Relaxed point defects in Ag3PS4 (Pmn21)

Each is one defect in a periodic cell, named by the atoms that it adds and removes. Nearby atoms may have rearranged, and its site needn't be the most stable one. Unless it was free, the lattice is the bulk crystal's, which may come from another functional.

One interstitial Fe atom (Ag18FeP6S24, atomic moments summing to 3.7 μB), relaxed in r2SCAN:
49
Lattice="0 6.9021 -6.5184 7.6401 0 -6.5184 -7.6401 -6.9021 -6.5184" pbc="T T T"
Ag 1.391 1.988 -16.807
P 0.027 -1.355 -16.481
S -1.467 -2.584 -15.761
S -0.311 0.545 -15.79
Ag -2.306 -2.135 -13.398
P -3.805 1.277 -13.392
Ag 5.514 4.574 -13.422
Ag 1.916 -1.76 -13.29
Ag 0.051 0.789 -13.222
P 3.819 0.881 -13.234
Ag -0.031 -6.112 -13.076
S -2.149 2.406 -12.794
S -2.068 -4.599 -12.563
S 2.163 2.036 -12.579
S -3.835 -0.449 -12.322
S -0.238 -1.388 -11.9
S 3.803 -0.841 -11.821
Ag -1.627 2.03 -10.254
Ag 5.979 1.817 -10.156
Ag -5.632 -4.5 -10.059
Ag -2.111 -4.251 -10.055
Ag 1.972 2.002 -10.072
P -0.286 -1.231 -9.84
Ag 4.061 5.548 -9.735
Ag -4.006 0.047 -9.546
S -3.935 2.617 -9.425
S -5.784 -2.023 -9.262
S 1.864 4.472 -9.254
S -1.424 4.591 -9.309
S -2.163 -1.851 -9.213
Ag 3.438 -1.433 -9.232
S 0.016 0.655 -9.104
S 1.057 -2.525 -9.033
S -3.763 -5.827 -8.882
S 3.93 1.055 -8.686
Ag 2.235 4.759 -6.781
Ag 2.456 -2.404 -6.682
Ag -1.892 -1.787 -6.696
P 3.904 1.23 -6.643
Ag -0.021 0.929 -6.43
S -5.45 -4.455 -6.301
S 2.205 2.261 -6.054
S -2.215 2.108 -6.047
S 3.996 -0.62 -5.754
S 0.298 -1.408 -5.454
S 0.03 5.386 -5.491
Fe -3.809 -3.29 -4.926
P 0.234 -1.324 -3.393
S 0.287 0.588 -2.626

One interstitial Fe atom (Ag18FeP6S24, charge -2, atomic moments summing to 3.7 μB), relaxed in r2SCAN:
49
Lattice="0 6.9021 -6.5184 7.6401 0 -6.5184 -7.6401 -6.9021 -6.5184" pbc="T T T"
P 0.327 -1.194 -16.076
S -1.435 -2.399 -15.94
Ag 1.321 2.1 -15.468
S -0.296 0.29 -14.789
Ag 5.46 5.005 -13.627
Ag -2.221 -1.891 -13.494
P 3.895 1.382 -13.197
Ag 1.241 -3.485 -13.141
S -2.156 -4.408 -12.704
S -2.126 2.477 -12.609
S 3.643 -0.492 -12.501
Ag 0.184 1.391 -12.454
S 2.378 2.568 -12.426
S -3.939 -0.344 -12.347
S 0.011 -1.195 -11.911
Fe -6.314 -0.426 -11.597
S 0.833 -5.146 -11.451
Ag -5.464 -4.45 -10.224
Ag -1.731 2.082 -10.175
Ag 6.067 2.105 -10.179
Ag -1.395 -4.816 -10.107
Ag 3.788 -0.915 -9.951
Ag 1.628 1.997 -9.985
P -0.04 -1.309 -9.906
Ag -3.891 -0.991 -9.698
S 1.795 4.557 -9.688
Ag 4.082 5.818 -9.656
S -1.7 -2.338 -9.286
S 1.699 -2.262 -9.252
S -0.125 0.557 -9.013
S -3.597 -5.567 -8.886
S 3.882 1.388 -8.852
S -5.819 -2.441 -8.713
S -3.846 1.444 -8.74
Ag 2.376 4.983 -7.319
Ag 7.199 0.573 -6.975
Ag 2.294 -1.878 -6.866
P -3.918 -5.261 -6.822
Ag -2.212 -1.979 -6.818
P 3.858 1.471 -6.786
Ag 0.081 1.131 -6.424
S 2.167 2.49 -6.207
S -2.062 2.414 -6.142
S 0.124 4.95 -6.138
S 3.958 -0.368 -5.859
S 0.025 -1.308 -5.708
P 0.077 -1.294 -3.666
S -1.638 -2.26 -3.041
S 0.249 0.592 -2.896

One interstitial Fe atom (Ag18FeP6S24, charge -3, atomic moments summing to 0.6 μB), loosely relaxed in r2SCAN:
49
Lattice="0 6.9021 -6.5184 7.6401 0 -6.5184 -7.6401 -6.9021 -6.5184" pbc="T T T"
P 0.245 -1.156 -16.045
S -1.539 -2.346 -15.946
Ag 1.192 2.149 -15.335
S -0.448 0.299 -14.771
Ag -2.384 -1.758 -13.459
Ag 5.776 5.052 -13.499
P 3.889 1.389 -13.218
Ag 1.473 -3.851 -13.113
S -2.088 -4.345 -12.868
S -2.133 2.546 -12.679
S 3.587 -0.472 -12.484
Ag 0.175 1.397 -12.47
S 2.389 2.602 -12.435
S -4.142 -0.396 -12.153
S -0.01 -1.22 -11.902
S 0.763 -5.354 -11.34
Fe -6.3 -0.616 -11.292
Ag -5.288 -4.036 -10.385
Ag -1.452 -4.687 -10.283
Ag -1.898 2.028 -10.246
Ag 6.102 2.177 -10.198
Ag 3.776 -1.013 -9.966
Ag 1.701 1.986 -10.002
P -0.061 -1.269 -9.91
Ag -4.024 -1.234 -9.774
S 1.78 4.566 -9.65
Ag 4.006 5.923 -9.625
S -1.695 -2.294 -9.242
S 1.661 -2.244 -9.197
S -3.597 -5.401 -9.105
S -0.142 0.621 -9.067
S 3.943 1.319 -8.933
S -3.941 1.377 -8.739
S -5.979 -2.429 -8.568
Ag 2.307 5.142 -7.321
P -3.904 -5.09 -7.046
P 3.956 1.458 -6.866
Ag -2.274 -1.91 -6.814
Ag 2.284 -1.782 -6.803
Ag 0.142 1.045 -6.474
S 2.226 2.422 -6.312
S -2.029 2.365 -6.185
S 4.108 -0.377 -5.928
S 0.273 4.676 -5.862
S -0.008 -1.36 -5.674
P 0.053 -1.309 -3.636
S -1.638 -2.286 -2.964
S 0.252 0.596 -2.926
Ag -0.005 0.45 -0.475

One interstitial Fe atom (Ag18FeP6S24, charge -1, atomic moments summing to 2.8 μB), loosely relaxed in r2SCAN:
49
Lattice="0 6.9021 -6.5184 7.6401 0 -6.5184 -7.6401 -6.9021 -6.5184" pbc="T T T"
P -0.091 -1.417 -16.378
S -0.086 0.423 -15.509
P -3.294 1.294 -13.55
Ag 5.339 4.693 -13.395
Ag -1.565 -2.484 -13.319
Ag 2.362 -1.84 -13.343
Ag -5.507 -1.598 -13.162
P 3.976 1.257 -13.176
S -1.679 2.458 -13.089
Ag 0.415 1.06 -12.89
Ag 0.21 -6.209 -12.764
S -3.24 -0.603 -12.706
S -1.998 -4.774 -12.553
S 1.692 -4.267 -12.636
S 2.386 2.389 -12.285
S 3.956 -0.513 -12.009
S 0.125 -1.218 -11.919
Fe -4.666 1.082 -11.892
Ag -1.789 2.119 -10.534
Ag -1.65 -4.774 -10.063
Ag 1.213 -4.584 -10.132
Ag 5.944 1.989 -9.968
P -0.115 -1.214 -9.888
Ag 1.63 2.036 -9.914
S -4.075 1.388 -9.771
Ag 3.688 5.838 -9.731
Ag 3.722 -1.176 -9.473
S -1.843 -2.246 -9.443
Ag -4.112 -1.014 -9.44
S -1.699 4.411 -9.301
S 5.832 4.501 -9.28
S -6.12 -2.494 -9.148
S 1.465 -2.297 -9.089
S 1.618 4.527 -9.103
S -3.816 -5.492 -8.979
S -0.258 0.633 -9.039
S 3.782 1.278 -8.656
Ag -2.27 -1.883 -6.979
Ag 2.126 -2.168 -6.684
P 3.846 1.321 -6.615
Ag 0.122 1.073 -6.3
S 2.253 2.47 -5.979
S -2.015 2.33 -5.888
S 3.81 -0.552 -5.778
S 0.004 -1.351 -5.393
S -0.097 5.305 -5.401
Ag 1.482 1.967 -3.635
P -0.044 -1.401 -3.354
S -0.064 0.428 -2.424

One interstitial Fe atom (Ag18FeP6S24, charge +1, atomic moments summing to 2.9 μB), relaxed in r2SCAN:
49
Lattice="0 6.9021 -6.5184 7.6401 0 -6.5184 -7.6401 -6.9021 -6.5184" pbc="T T T"
Ag 2.478 2.652 -16.628
P -0.09 -1.472 -16.368
S 0.273 0.504 -15.918
S -1.834 -2.281 -15.681
Ag 5.475 4.848 -13.397
Ag 0.14 0.909 -13.337
P -3.676 1.4 -13.257
Ag -2.176 -2.101 -13.155
Ag 2.153 -2.026 -13.235
P 3.844 1.373 -13.173
S -1.963 2.356 -12.677
S 2.132 2.365 -12.587
S -2.149 -4.568 -12.523
S 3.879 -0.486 -12.295
S -3.873 -0.429 -12.23
S -0.006 -1.292 -12
Fe -6.027 0.263 -11.491
Ag 1.63 2.003 -10.158
Ag -1.779 2.171 -10.192
Ag 5.818 2.153 -10.052
Ag -1.593 -4.865 -10.034
P -0.066 -1.258 -9.953
Ag 3.747 -0.886 -9.719
Ag 3.61 5.849 -9.744
S -1.704 -2.374 -9.369
Ag -4.004 -1.271 -9.426
S 1.536 4.488 -9.315
S 1.62 -2.172 -9.157
S -6.127 -2.558 -9.109
S -0.145 0.602 -9.106
S -3.711 -5.585 -8.776
S -3.763 1.185 -8.704
S 3.743 1.444 -8.703
Ag 2.347 4.833 -6.972
Ag -2.197 -2.062 -6.92
Ag 2.099 -2.038 -6.67
Ag 7.101 0.521 -6.722
P 3.78 1.384 -6.659
Ag -0.019 1.032 -6.499
S -5.46 -4.647 -6.029
S -2.136 2.421 -6.019
S 2.111 2.399 -6.003
S 3.845 -0.491 -5.809
S -0.079 -1.329 -5.503
S 0.079 5.322 -5.393
Ag 1.822 1.95 -3.576
P -0.1 -1.331 -3.466
S -1.803 -2.306 -2.823
S -0.062 0.558 -2.657

One interstitial Fe atom (Ag18FeP6S24, charge +3, atomic moments summing to 4.6 μB), loosely relaxed in r2SCAN:
49
Lattice="0 6.9021 -6.5184 7.6401 0 -6.5184 -7.6401 -6.9021 -6.5184" pbc="T T T"
Ag 2.39 2.598 -16.678
P -0.082 -1.507 -16.4
S 0.316 0.472 -15.94
S -1.831 -2.317 -15.791
Ag 5.395 4.851 -13.489
Ag 1.99 -1.659 -13.411
Ag -2.187 -2.17 -13.281
P -3.754 1.379 -13.246
P 3.845 1.408 -13.207
Ag 0.075 1.146 -12.628
S -2.162 2.443 -12.581
S 2.191 2.473 -12.593
S -2.128 -4.572 -12.492
S 3.859 -0.452 -12.337
S -3.823 -0.472 -12.211
S -0.099 -1.295 -12.012
Fe -6.013 0.175 -11.461
Ag 1.615 1.983 -10.156
Ag -1.652 2.119 -10.138
Ag 5.788 2.057 -10.141
Ag -1.571 -4.878 -9.999
P -0.066 -1.305 -9.951
Ag 3.799 -0.814 -9.761
Ag 3.59 5.834 -9.7
Ag -3.982 -1.226 -9.425
S -1.702 -2.389 -9.328
S 1.543 4.455 -9.282
S -6.109 -2.573 -9.151
S 1.666 -2.172 -9.236
S -0.098 0.55 -9.063
S -3.733 1.227 -8.758
S -3.709 -5.619 -8.744
S 3.759 1.48 -8.686
Ag 2.407 4.752 -6.961
Ag -2.094 -1.964 -6.884
Ag 2.145 -1.929 -6.795
Ag 7.05 0.477 -6.738
P 3.801 1.377 -6.639
Ag -0.002 0.994 -6.447
S -5.593 -4.707 -6.099
S -2.101 2.417 -6.09
S 2.127 2.366 -5.97
S 3.885 -0.495 -5.779
S -0.007 -1.383 -5.5
S 0.118 5.29 -5.458
Ag 1.831 1.879 -3.554
P -0.078 -1.362 -3.46
S -1.803 -2.326 -2.878
S -0.087 0.538 -2.66

One interstitial Fe atom (Ag18FeP6S24, charge -4), loosely relaxed in r2SCAN:
49
Lattice="0 6.9021 -6.5184 7.6401 0 -6.5184 -7.6401 -6.9021 -6.5184" pbc="T T T"
Ag 1.35 1.837 -17.11
P 0.33 -1.477 -16.227
S -1.097 -2.612 -15.397
S 0.243 0.465 -15.429
S -4.104 0.327 -15.174
Ag 5.33 4.754 -13.583
P 4.005 1.383 -13.504
Ag 0.266 -6.24 -13.091
Ag 1.92 -1.559 -13.125
P -4.627 0.141 -13.143
S 2.324 2.597 -12.958
Ag -1.421 -2.8 -12.924
Ag 0.056 1.642 -12.88
S -3.747 -1.648 -12.57
S 3.862 -0.291 -12.294
Fe -3.941 1.9 -12.072
S -1.953 -5.051 -12.006
S -0.223 -0.783 -11.917
Ag -1.47 2.53 -10.563
Ag 1.84 2.46 -10.535
Ag -3.565 -0.773 -10.188
Ag 5.679 2.116 -10.24
S -3.805 1.657 -9.971
P -0.02 -0.913 -9.887
Ag 3.518 0.099 -9.725
Ag -2.065 -5.636 -9.594
Ag -5.38 -4.644 -9.568
Ag 3.736 4.818 -9.59
S 1.743 -1.841 -9.416
S -1.567 -2.053 -9.227
S -5.461 -2.177 -9.121
S -0.026 0.985 -9.127
S 0.943 4.387 -8.933
S 3.678 2.435 -8.796
Ag 2.286 -1.693 -7.028
Ag -1.97 -1.69 -6.759
Ag 0.087 0.899 -6.561
Ag 1.707 3.984 -6.563
S -2.201 -4.217 -6.507
P 3.993 0.88 -6.4
S -5.736 -4.003 -6.193
S -1.95 2.399 -6.185
S 2.266 1.793 -5.547
S 0.113 -1.332 -5.305
S 3.982 -0.998 -5.344
S 0.03 5.382 -5.191
P -0.318 -1.19 -3.295
S -2.23 -1.88 -2.994
S -0.148 0.711 -2.58

One interstitial Co atom (Ag18CoP6S24, charge +3, atomic moments summing to 2 μB), loosely relaxed in r2SCAN:
49
Lattice="0 6.9021 -6.5184 7.6401 0 -6.5184 -7.6401 -6.9021 -6.5184" pbc="T T T"
Ag 2.372 2.592 -16.658
P -0.05 -1.478 -16.366
S 0.357 0.503 -15.932
S -1.781 -2.301 -15.701
Ag 5.466 4.881 -13.456
Ag 2.11 -1.811 -13.316
Ag -2.144 -2.188 -13.152
P -3.761 1.394 -13.242
P 3.871 1.424 -13.225
Ag 0.049 1.182 -12.929
S -2.155 2.476 -12.623
S 2.203 2.463 -12.615
S -2.173 -4.597 -12.428
S 3.919 -0.446 -12.343
S -3.852 -0.441 -12.19
S -0.023 -1.221 -12.065
Co -5.983 0.184 -11.46
Ag 1.676 2.045 -10.186
Ag -1.705 2.159 -10.181
Ag 5.817 2.114 -10.137
P -0.016 -1.249 -10.009
Ag -1.586 -4.915 -9.92
Ag 3.892 -0.751 -9.791
Ag 3.666 5.814 -9.735
S -1.63 -2.375 -9.384
Ag -3.945 -1.271 -9.391
S -1.777 4.582 -9.371
S 1.725 -2.112 -9.296
S 1.576 4.497 -9.29
S -6.076 -2.564 -9.129
S -0.069 0.613 -9.149
S -3.736 1.222 -8.754
S -3.741 -5.623 -8.738
S 3.77 1.508 -8.678
Ag -2.086 -1.921 -6.976
Ag 2.418 4.729 -6.933
Ag 2.086 -1.934 -6.839
Ag 7.076 0.544 -6.734
Ag -0.023 0.928 -6.592
P 3.776 1.37 -6.633
S -5.608 -4.727 -6.071
S -2.074 2.429 -6.088
S 2.079 2.342 -5.997
S 3.835 -0.524 -5.807
S -0.025 -1.394 -5.498
S 0.125 5.339 -5.417
Ag 1.807 1.935 -3.571
P -0.064 -1.344 -3.449
S -0.073 0.562 -2.667

One interstitial Co atom (Ag18CoP6S24, charge +1, atomic moments summing to 1.9 μB), loosely relaxed in r2SCAN:
49
Lattice="0 6.9021 -6.5184 7.6401 0 -6.5184 -7.6401 -6.9021 -6.5184" pbc="T T T"
Ag 1.875 2.072 -16.591
P -0.029 -1.357 -16.547
S 0.009 0.54 -15.741
Ag -2.268 -2.081 -13.496
Ag -0.729 0.501 -13.373
Ag 5.503 4.922 -13.448
P -3.874 1.372 -13.207
P 3.954 1.464 -13.238
Ag -0.038 -5.941 -13.042
S -2.106 -4.498 -12.61
S 2.199 2.301 -12.59
S -2.189 2.379 -12.565
S -3.789 -0.486 -12.315
S 3.888 -0.398 -12.311
Co 1.635 0.038 -12.144
S 0.051 -1.478 -11.915
Ag 5.996 2.078 -10.183
Ag -1.79 -4.85 -10.131
Ag 1.715 2.039 -10.064
Ag -1.582 2.094 -10.138
P -0.066 -1.379 -9.84
Ag -3.966 -1.008 -9.665
Ag 3.702 5.881 -9.662
Ag 3.646 -1.028 -9.63
S -6.028 -2.435 -9.371
S -1.772 4.561 -9.386
S 5.902 4.57 -9.409
S -1.781 -2.362 -9.288
S 1.595 4.499 -9.337
S 1.597 -2.433 -9.186
S -0.03 0.501 -9.046
S -3.702 1.364 -8.762
S 3.87 1.359 -8.777
S -3.879 -5.529 -8.736
Ag -5.281 -2.164 -7.001
Ag 2.181 4.936 -6.921
Ag -2.164 -2.095 -6.835
Ag 2.129 -2.007 -6.751
P 3.85 1.38 -6.721
Ag 0.099 1.045 -6.394
S 2.19 2.436 -6.103
S -2.003 2.469 -6.128
S -5.554 -4.539 -6.032
S 3.871 -0.457 -5.806
S 0.029 5.522 -5.551
S -0.052 -1.339 -5.519
Ag 1.647 1.976 -3.712
P -0.075 -1.348 -3.47
S -0.034 0.508 -2.599

One interstitial Co atom (Ag18CoP6S24, charge -1, atomic moments summing to 1.9 μB), loosely relaxed in r2SCAN:
49
Lattice="0 6.9021 -6.5184 7.6401 0 -6.5184 -7.6401 -6.9021 -6.5184" pbc="T T T"
Ag 1.713 2.115 -16.823
P -0.024 -1.336 -16.573
S -1.595 -2.406 -15.77
S -0.043 0.561 -15.795
Ag 5.299 4.87 -13.505
Ag -1.679 -1.809 -13.294
P -3.826 1.265 -13.303
P 3.777 1.296 -13.345
Ag -0.141 0.824 -13.242
Ag -0.09 -5.935 -12.984
S -2.135 2.268 -12.702
S -2.092 -4.396 -12.592
S 2.011 2.303 -12.613
S 5.368 2.481 -12.581
S -3.788 -0.616 -12.475
Co 2.342 0.038 -12.207
S 0.316 -1.284 -11.773
Ag -1.645 1.993 -10.26
Ag 6.007 1.996 -10.223
Ag -1.793 -4.631 -10.083
Ag 1.775 1.882 -10.13
Ag -3.969 -0.513 -9.831
P -0.135 -1.274 -9.749
S -5.906 -2.313 -9.575
Ag 3.851 5.714 -9.596
S 1.71 4.456 -9.353
S -1.96 -2.126 -9.332
Ag 3.505 -1.238 -9.309
S -1.592 4.465 -9.327
S 1.247 -2.544 -8.907
S -0.059 0.589 -8.913
S -3.838 1.819 -8.879
S -3.821 -5.644 -8.842
S 3.894 1.261 -8.71
Ag -5.121 -2.12 -7.32
Ag 2.004 4.885 -6.892
Ag -2.12 -1.89 -6.849
Ag 2.299 -1.907 -6.697
P 3.875 1.446 -6.674
S -5.545 -4.659 -6.238
Ag -0.139 1.131 -6.243
S 2.156 2.415 -6.079
S 3.959 -0.362 -5.692
S -0.135 5.491 -5.573
S 0.064 -1.317 -5.479
S -3.944 -1.658 -5.242
Ag 1.648 2.004 -3.645
P 0.026 -1.382 -3.435
S 0.002 0.484 -2.553

One interstitial Co atom (Ag18CoP6S24, atomic moments summing to 1.1 μB), loosely relaxed in r2SCAN:
49
Lattice="0 6.9021 -6.5184 7.6401 0 -6.5184 -7.6401 -6.9021 -6.5184" pbc="T T T"
Ag 1.836 2.113 -16.65
P -0.04 -1.377 -16.524
S -1.712 -2.327 -15.781
S 0.045 0.525 -15.749
Ag 5.409 4.824 -13.4
Ag -1.747 -1.768 -13.31
Ag -0.226 0.879 -13.242
P -3.857 1.267 -13.203
P 3.707 1.321 -13.189
Ag -0.096 -5.881 -12.949
S -2.175 -4.431 -12.649
S 1.852 2.443 -12.623
S -2.182 2.23 -12.464
S 5.299 2.419 -12.465
S -3.827 -0.621 -12.404
Co 2.249 0.245 -12.231
S 0.398 -1.259 -11.906
Ag -1.677 -4.895 -10.235
Ag 1.569 2.017 -10.164
Ag -1.633 2.051 -9.996
Ag 5.888 2.073 -10.035
P 0.057 -1.325 -9.858
Ag 3.698 -1.002 -9.869
Ag -3.936 -0.988 -9.715
Ag 3.73 5.872 -9.684
S -1.698 -2.353 -9.523
S -6.018 -2.456 -9.406
S -1.76 4.531 -9.31
S 1.603 4.515 -9.323
S 1.658 -2.401 -9.12
S -0.023 0.488 -8.92
S 3.747 1.344 -8.755
S -3.788 -5.552 -8.736
S -3.796 1.356 -8.722
Ag -1.904 -2.441 -7.053
Ag -5.08 -2.177 -7.129
Ag 2.029 4.853 -6.88
Ag 2.072 -1.844 -6.72
P 3.799 1.4 -6.714
Ag -0.119 1.164 -6.235
S -5.526 -4.584 -6.087
S 2.116 2.401 -6.042
S -3.464 -0.792 -5.864
S 3.881 -0.429 -5.783
S -0.088 -1.289 -5.472
S -0.09 5.519 -5.53
Ag 1.679 1.901 -3.624
P -0.083 -1.361 -3.424
S -0.063 0.493 -2.536

One interstitial Co atom (Ag18CoP6S24, charge +2, atomic moments summing to 2.8 μB), loosely relaxed in r2SCAN:
49
Lattice="0 6.9021 -6.5184 7.6401 0 -6.5184 -7.6401 -6.9021 -6.5184" pbc="T T T"
Ag 2.372 2.575 -16.697
P -0.046 -1.481 -16.403
S 0.366 0.485 -15.977
S -1.793 -2.278 -15.764
Ag 5.459 4.848 -13.459
Ag 2.049 -1.741 -13.385
P -3.756 1.396 -13.251
Ag -2.141 -2.154 -13.243
P 3.846 1.423 -13.203
Ag 0.031 1.214 -12.682
S -2.185 2.509 -12.599
S 2.189 2.491 -12.596
S -2.12 -4.567 -12.491
S 3.856 -0.427 -12.311
S -3.821 -0.443 -12.217
S -0.056 -1.234 -12.022
Co -5.982 0.152 -11.503
Ag 1.615 2.001 -10.167
Ag -1.64 2.133 -10.167
Ag 5.84 2.1 -10.111
Ag -1.544 -4.908 -9.99
P -0.04 -1.274 -9.962
Ag 3.622 5.848 -9.788
Ag 3.817 -0.845 -9.714
S -1.655 -2.411 -9.358
Ag -3.918 -1.249 -9.356
S -1.772 4.581 -9.383
S 1.687 -2.176 -9.263
S 1.577 4.478 -9.321
S -6.075 -2.568 -9.168
S -0.095 0.561 -9.057
S -3.689 -5.612 -8.751
S -3.743 1.242 -8.742
S 3.775 1.484 -8.712
Ag -2.151 -1.906 -6.954
Ag 2.445 4.787 -6.996
Ag 2.122 -1.923 -6.808
Ag 7.052 0.499 -6.743
P 3.822 1.391 -6.669
Ag 0.008 1.025 -6.421
S -5.615 -4.762 -6.103
S -2.106 2.435 -6.061
S 2.146 2.39 -6.011
S 3.891 -0.487 -5.824
S -0.03 -1.366 -5.514
S 0.155 5.314 -5.454
Ag 1.846 1.894 -3.604
P -0.063 -1.346 -3.474
S -0.038 0.544 -2.66
